Relaxed structures: MoSi2N4 on Sb2Te2Se

In the stack, the two sheets are strained by up to about 3% to share a cell.

The stack (Mo9N36Sb8Se4Si18Te8), relaxed in r2SCAN+rVV10:
83
Lattice="8.5248 0 0 -4.2624 7.3827 0 0 0 31.5136" pbc="T T F"
Te 8.524 -0.001 7.042
Te 2.129 3.691 7.042
Te 6.393 3.691 7.042
Te -0.001 7.381 7.042
Sb -0.001 2.461 8.751
Sb 4.261 2.46 8.754
Sb -2.132 6.151 8.75
Sb 2.129 6.151 8.75
Se 2.133 1.231 10.525
Se 6.389 1.232 10.525
Se -0.001 4.921 10.526
Se 4.261 4.918 10.525
Sb 4.261 0.002 12.296
Sb 8.524 -0.001 12.298
Sb 2.132 3.689 12.296
Sb 6.39 3.689 12.296
Te -0.002 2.454 14.008
Te 4.261 2.46 14.009
Te -2.138 6.155 14.008
Te 2.135 6.155 14.005
N 1.732 0.991 17.519
N 4.573 0.989 17.525
N 7.415 0.99 17.522
N 0.311 3.454 17.531
N 3.151 3.453 17.525
N 5.995 3.453 17.521
N -1.108 5.913 17.531
N 1.73 5.912 17.538
N 4.572 5.913 17.522
Si 0.311 1.811 18.038
Si 3.152 1.811 18.038
Si 5.995 1.811 18.038
Si -1.11 4.272 18.043
Si 1.732 4.272 18.047
Si 4.574 4.273 18.038
Si -2.531 6.734 18.038
Si 0.311 6.734 18.046
Si 3.153 6.734 18.042
N 0.31 1.81 19.772
N 3.151 1.81 19.771
N 5.993 1.81 19.771
N -1.111 4.271 19.774
N 1.731 4.271 19.777
N 4.572 4.272 19.771
N -2.532 6.733 19.772
N 0.309 6.733 19.777
N 3.152 6.733 19.774
Mo 0.31 0.17 21.035
Mo 3.151 0.17 21.035
Mo 5.993 0.17 21.036
Mo -1.111 2.63 21.035
Mo 1.731 2.63 21.035
Mo 4.572 2.631 21.034
Mo -2.532 5.092 21.035
Mo 0.31 5.091 21.037
Mo 3.152 5.091 21.036
N 0.309 1.81 22.297
N 3.152 1.81 22.297
N 5.993 1.81 22.297
N -1.112 4.271 22.298
N 1.731 4.271 22.298
N 4.572 4.271 22.297
N -2.532 6.732 22.297
N 0.309 6.732 22.298
N 3.152 6.732 22.298
Si 0.311 1.811 24.029
Si 3.153 1.811 24.029
Si 5.994 1.811 24.03
Si -1.11 4.272 24.03
Si 1.732 4.272 24.03
Si 4.574 4.272 24.03
Si -2.53 6.733 24.029
Si 0.311 6.733 24.03
Si 3.153 6.733 24.03
N 1.732 0.991 24.546
N 4.573 0.991 24.546
N 7.415 0.991 24.546
N 0.311 3.452 24.546
N 3.153 3.452 24.546
N 5.994 3.452 24.546
N -1.11 5.913 24.546
N 1.732 5.913 24.546
N 4.573 5.913 24.546
